Relaxed crystal structures

ScTi (Pbcm), relaxed in r2SCAN:
{"group": "Pbcm", "cell": {"a": 7.242, "b": 4.931, "c": 4.812}, "sites": [["Sc", "4d", 0.1646, 0.0177, 0.25], ["Ti", "4d", 0.4129, 0.5616, 0.25]]}
